Relaxed crystal structures

BaMg2Pd (Cmcm), relaxed in r2SCAN:
{"group": "Cmcm", "cell": {"a": 4.487, "b": 11.89, "c": 8.223}, "sites": [["Ba", "4c", 0, 0.0484, 0.25], ["Pd", "4c", 0, 0.7766, 0.25], ["Mg", "8f", 0, 0.3242, 0.0618]]}

Ba2PdPt (P21/m), relaxed in r2SCAN:
{"group": "P2_1/m", "cell": {"a": 8.808, "b": 4.655, "c": 6.259, "beta": 110.61}, "sites": [["Ba", "2e", 0.0721, 0.25, 0.2741], ["Ba", "2e", 0.5662, 0.25, 0.2787], ["Pd", "2e", 0.2152, 0.25, 0.8592], ["Pt", "2e", 0.714, 0.25, 0.8575]]}

Rb2PdPt (P21/m), relaxed in r2SCAN:
{"group": "P2_1/m", "cell": {"a": 10.431, "b": 4.724, "c": 6.058, "beta": 115.54}, "sites": [["Rb", "2e", 0.0758, 0.25, 0.293], ["Rb", "2e", 0.5714, 0.25, 0.2955], ["Pd", "2e", 0.2298, 0.25, 0.9196], ["Pt", "2e", 0.7315, 0.25, 0.9258]]}

Ba2PdGe (P21/m), relaxed in r2SCAN:
{"group": "P2_1/m", "cell": {"a": 9.983, "b": 4.792, "c": 5.961, "beta": 115.2}, "sites": [["Ba", "2e", 0.0851, 0.25, 0.3036], ["Ba", "2e", 0.5582, 0.25, 0.2818], ["Pd", "2e", 0.2232, 0.25, 0.9014], ["Ge", "2e", 0.7331, 0.25, 0.9233]]}

Ba2PdAs (P21/m), relaxed in r2SCAN:
{"group": "P2_1/m", "cell": {"a": 9.135, "b": 4.705, "c": 6.467, "beta": 111.43}, "sites": [["Ba", "2e", 0.06, 0.25, 0.2658], ["Ba", "2e", 0.5801, 0.25, 0.2783], ["Pd", "2e", 0.2324, 0.25, 0.9325], ["As", "2e", 0.711, 0.25, 0.8595]]}

Ba2PdGe (P21/m), relaxed in PBEsol:
{"group": "P2_1/m", "cell": {"a": 9.809, "b": 4.691, "c": 5.883, "beta": 114.79}, "sites": [["Ba", "2e", 0.0851, 0.25, 0.304], ["Ba", "2e", 0.5592, 0.25, 0.2839], ["Pd", "2e", 0.2231, 0.25, 0.8961], ["Ge", "2e", 0.7336, 0.25, 0.9222]]}

Ba2PdSi (P21/m), relaxed in r2SCAN:
{"group": "P2_1/m", "cell": {"a": 10.14, "b": 4.662, "c": 5.939, "beta": 115.52}, "sites": [["Ba", "2e", 0.0858, 0.25, 0.3063], ["Ba", "2e", 0.5606, 0.25, 0.2883], ["Pd", "2e", 0.226, 0.25, 0.9088], ["Si", "2e", 0.736, 0.25, 0.9361]]}

Ba2PdGa (P21/m), relaxed in r2SCAN:
{"group": "P2_1/m", "cell": {"a": 10.092, "b": 4.609, "c": 6.278, "beta": 114.15}, "sites": [["Ba", "2e", 0.0803, 0.25, 0.2983], ["Ba", "2e", 0.5613, 0.25, 0.279], ["Pd", "2e", 0.2198, 0.25, 0.8968], ["Ga", "2e", 0.7288, 0.25, 0.9102]]}

Ba2PdPb (P21/m), relaxed in PBEsol:
{"group": "P2_1/m", "cell": {"a": 10.056, "b": 5.081, "c": 6.041, "beta": 115.12}, "sites": [["Ba", "2e", 0.0936, 0.25, 0.3197], ["Ba", "2e", 0.5459, 0.25, 0.2641], ["Pd", "2e", 0.2168, 0.25, 0.8813], ["Pb", "2e", 0.7353, 0.25, 0.9092]]}

Ba2PdSn (Pmmn), relaxed in r2SCAN:
{"group": "Pmmn", "origin": 2, "cell": {"a": 5.231, "b": 4.968, "c": 11.057}, "sites": [["Ba", "2a", 0.25, 0.25, 0.4159], ["Ba", "2b", 0.25, 0.75, 0.1207], ["Pd", "2a", 0.25, 0.25, 0.6884], ["Sn", "2b", 0.25, 0.75, 0.7872]]}

Li2PdSn (F-43m), relaxed in r2SCAN:
{"group": "F-43m", "cell": {"a": 6.335}, "sites": [["Sn", "4a", 0, 0, 0], ["Li", "4b", 0.5, 0.5, 0.5], ["Pd", "4c", 0.25, 0.25, 0.25], ["Li", "4d", 0.75, 0.75, 0.75]]}

Ba2PdSn (P21/m), relaxed in r2SCAN:
{"group": "P2_1/m", "cell": {"a": 20.896, "b": 5.077, "c": 9.506, "beta": 145}, "sites": [["Ba", "2e", 0.1303, 0.25, 0.3044], ["Ba", "2e", 0.3442, 0.25, 0.243], ["Ba", "2e", 0.5904, 0.25, 0.2827], ["Ba", "2e", 0.8758, 0.25, 0.3483], ["Pd", "2e", 0.0889, 0.25, 0.8864], ["Pd", "2e", 0.3285, 0.25, 0.876], ["Sn", "2e", 0.5981, 0.25, 0.9312], ["Sn", "2e", 0.8558, 0.25, 0.9464]]}

Ba2PdSi (R3m), relaxed in r2SCAN:
{"group": "R3m", "cell": {"a": 4.433, "c": 26.976}, "sites": [["Ba", "3a", 0, 0, 0.0777], ["Ba", "3a", 0, 0, 0.9205], ["Pd", "3a", 0, 0, 0.3324], ["Si", "3a", 0, 0, 0.6658]]}

Ba2PdSi (P21/m), relaxed in r2SCAN:
{"group": "P2_1/m", "cell": {"a": 20.347, "b": 4.663, "c": 9.306, "beta": 144.9}, "sites": [["Ba", "2e", 0.1217, 0.25, 0.3009], ["Ba", "2e", 0.3545, 0.25, 0.274], ["Ba", "2e", 0.6011, 0.25, 0.2932], ["Ba", "2e", 0.869, 0.25, 0.3242], ["Pd", "2e", 0.0932, 0.25, 0.9077], ["Pd", "2e", 0.3383, 0.25, 0.9031], ["Si", "2e", 0.6004, 0.25, 0.9374], ["Si", "2e", 0.8551, 0.25, 0.9451]]}
